Relaxed structures: P63/mmc C(0001) on P2/c ScTaO4(010)

14 cells of C(0001) on 3 of ScTaO4(010), with [11-20] along [100]; the film is strained by +4.1% and −3.4% in the plane and +0.2% along its normal. The learned potential PET-MAD placed the film on the substrate, for up to three pairs of terminations. DFT then relaxed up to 6 Å on each side of the interface, with the rest of the substrate held and the rest of the film rigid, and the same atoms of each slab alone.

The interface (C112O96Sc24Ta24), relaxed in r2SCAN+rVV10:
256
Lattice="4.8034 0 0 0.3896 15.3203 0 0 0 48" pbc="T T F"
O 3.561 0.28 6.572
O 1.292 2.287 6.571
O 3.691 5.387 6.572
O 1.422 7.393 6.571
O 3.821 10.493 6.572
O 1.552 12.5 6.571
Sc 4.893 3.837 7.181
Sc 5.023 8.944 7.181
Sc 5.153 14.051 7.181
Ta 2.425 1.281 7.659
Ta 2.554 6.388 7.659
Ta 2.684 11.495 7.659
O 3.543 2.829 8.192
O 1.44 4.843 8.196
O 3.673 7.936 8.192
O 1.57 9.949 8.196
O 3.803 13.043 8.192
O 1.7 15.056 8.196
O 3.469 0.292 9.345
O 1.389 2.269 9.343
O 3.599 5.398 9.345
O 1.519 7.376 9.343
O 3.729 10.505 9.345
O 1.649 12.482 9.343
Ta 2.499 3.832 9.804
Ta 2.629 8.938 9.804
Ta 2.759 14.045 9.804
Sc 0.033 1.276 10.562
Sc 0.163 6.382 10.562
Sc 0.293 11.489 10.562
O 3.742 3.024 10.959
O 1.253 4.637 10.961
O 3.872 8.131 10.959
O 1.383 9.744 10.961
O 4.002 13.238 10.959
O 1.513 14.85 10.961
O 3.681 0.482 12.237
O 1.187 2.072 12.237
O 3.811 5.589 12.237
O 1.317 7.178 12.237
O 3.941 10.695 12.237
O 1.447 12.285 12.237
Sc 0.097 3.83 12.592
Sc 0.227 8.937 12.592
Sc 0.357 14.044 12.592
Ta 2.434 1.277 13.417
Ta 2.564 6.383 13.417
Ta 2.694 11.49 13.417
O 3.522 2.881 13.826
O 1.476 4.779 13.826
O 3.652 7.988 13.826
O 1.605 9.886 13.826
O 3.782 13.095 13.826
O 1.735 14.993 13.826
O 3.458 0.328 15.023
O 1.411 2.226 15.023
O 3.587 5.434 15.023
O 1.541 7.333 15.023
O 3.717 10.541 15.023
O 1.67 12.439 15.023
Ta 2.499 3.83 15.431
Ta 2.629 8.937 15.431
Ta 2.759 14.044 15.431
Sc 0.032 1.277 16.256
Sc 0.162 6.383 16.256
Sc 0.292 11.49 16.256
O 3.746 3.035 16.611
O 1.252 4.625 16.611
O 3.876 8.142 16.611
O 1.382 9.732 16.611
O 4.006 13.249 16.611
O 1.512 14.838 16.611
O 3.681 0.482 17.912
O 1.187 2.072 17.912
O 3.811 5.589 17.912
O 1.317 7.178 17.912
O 3.941 10.695 17.912
O 1.447 12.285 17.912
Sc 0.097 3.83 18.268
Sc 0.227 8.937 18.268
Sc 0.357 14.044 18.268
Ta 2.434 1.277 19.092
Ta 2.564 6.383 19.092
Ta 2.694 11.49 19.092
O 3.522 2.881 19.501
O 1.476 4.779 19.501
O 3.652 7.988 19.501
O 1.605 9.886 19.501
O 3.782 13.095 19.501
O 1.735 14.993 19.501
O 3.458 0.328 20.698
O 1.411 2.226 20.698
O 3.587 5.434 20.698
O 1.541 7.333 20.698
O 3.717 10.541 20.698
O 1.67 12.439 20.698
Ta 2.499 3.83 21.107
Ta 2.629 8.937 21.107
Ta 2.759 14.044 21.107
Sc 0.032 1.277 21.931
Sc 0.162 6.383 21.931
Sc 0.292 11.49 21.931
O 3.746 3.035 22.287
O 1.252 4.625 22.287
O 3.876 8.142 22.287
O 1.382 9.732 22.287
O 4.006 13.249 22.287
O 1.512 14.838 22.287
O 3.68 0.476 23.58
O 1.187 2.078 23.58
O 3.808 5.582 23.579
O 1.316 7.185 23.579
O 3.941 10.69 23.579
O 1.449 12.292 23.58
Sc 4.898 3.83 23.958
Sc 5.03 8.937 23.959
Sc 0.358 14.044 23.959
Ta 2.433 1.276 24.74
Ta 2.561 6.383 24.739
Ta 2.695 11.491 24.74
O 3.518 2.863 25.174
O 1.466 4.803 25.176
O 3.655 7.964 25.175
O 1.602 9.91 25.176
O 3.79 13.071 25.176
O 1.738 15.01 25.174
O 3.491 0.295 26.362
O 1.371 2.256 26.362
O 3.61 5.396 26.358
O 1.504 7.369 26.359
O 3.75 10.502 26.358
O 1.641 12.475 26.36
Ta 2.491 3.827 26.855
Ta 2.626 8.936 26.854
Ta 2.76 14.046 26.856
Sc 4.831 1.279 27.431
Sc 4.96 6.379 27.409
Sc 5.094 11.494 27.411
O 3.627 2.85 27.96
O 1.349 4.803 27.956
O 3.762 7.949 27.953
O 1.49 9.921 27.953
O 3.902 13.069 27.956
O 1.622 15.025 27.958
C 4.107 1.02 30.843
C 0.478 1.762 30.843
C 1.706 1.022 30.862
C 2.879 1.76 30.856
C 0.388 3.214 30.856
C 2.791 3.211 30.871
C 1.563 3.947 30.874
C 3.963 3.95 30.865
C 1.477 5.397 30.886
C 3.875 5.4 30.873
C 0.249 6.137 30.882
C 2.647 6.138 30.892
C 2.561 7.589 30.91
C 4.965 7.59 30.902
C 1.334 8.328 30.911
C 3.735 8.325 30.914
C 1.242 9.776 30.919
C 3.645 9.773 30.912
C 2.417 10.511 30.911
C 4.818 10.515 30.907
C 2.328 11.963 30.9
C 4.727 11.966 30.895
C 1.099 12.702 30.881
C 3.499 12.703 30.896
C 1.013 14.152 30.874
C 3.411 14.152 30.881
C 2.185 14.892 30.88
C 4.586 14.888 30.859
C 0.471 0.206 34.264
C 2.874 0.206 34.265
C 1.645 0.945 34.263
C 4.048 0.946 34.263
C 1.555 2.396 34.264
C 3.956 2.396 34.263
C 0.327 3.133 34.264
C 2.729 3.133 34.264
C 0.236 4.583 34.266
C 2.639 4.583 34.267
C 1.41 5.319 34.268
C 3.812 5.322 34.267
C 1.321 6.77 34.27
C 3.724 6.773 34.268
C 2.495 7.511 34.271
C 4.897 7.51 34.27
C 2.408 8.962 34.272
C 4.807 8.961 34.27
C 1.179 9.698 34.272
C 3.58 9.701 34.272
C 1.089 11.148 34.27
C 3.491 11.151 34.27
C 2.262 11.888 34.271
C 4.665 11.886 34.27
C 2.177 13.338 34.267
C 4.578 13.337 34.267
C 0.949 14.076 34.266
C 3.35 14.075 34.268
C 1.659 1.028 37.63
C 4.061 1.028 37.63
C 0.429 1.767 37.63
C 2.831 1.767 37.63
C 0.342 3.217 37.63
C 2.744 3.217 37.63
C 1.514 3.955 37.63
C 3.916 3.955 37.63
C 1.427 5.406 37.63
C 3.829 5.406 37.63
C 0.198 6.144 37.63
C 2.599 6.144 37.63
C 2.512 7.594 37.63
C 4.914 7.594 37.63
C 1.282 8.333 37.63
C 3.684 8.333 37.63
C 1.196 9.783 37.63
C 3.597 9.783 37.63
C 2.367 10.521 37.63
C 4.769 10.521 37.63
C 2.28 11.972 37.63
C 4.682 11.972 37.63
C 1.051 12.71 37.63
C 3.452 12.71 37.63
C 0.964 14.16 37.63
C 3.365 14.16 37.63
C 2.136 14.898 37.63
C 4.537 14.898 37.63
C 0.342 0.184 41.194
C 2.744 0.184 41.194
C 1.514 0.923 41.194
C 3.916 0.923 41.194
C 1.427 2.373 41.194
C 3.829 2.373 41.194
C 0.197 3.111 41.194
C 2.599 3.111 41.194
C 2.512 4.562 41.194
C 4.914 4.562 41.194
C 1.282 5.3 41.194
C 3.684 5.3 41.194
C 1.195 6.75 41.194
C 3.597 6.75 41.194
C 2.367 7.489 41.194
C 4.769 7.489 41.194
C 2.28 8.939 41.194
C 4.682 8.939 41.194
C 1.05 9.677 41.194
C 3.452 9.677 41.194
C 0.963 11.127 41.194
C 3.365 11.127 41.194
C 2.135 11.866 41.194
C 4.537 11.866 41.194
C 2.048 13.316 41.194
C 4.45 13.316 41.194
C 0.819 14.055 41.194
C 3.22 14.055 41.194
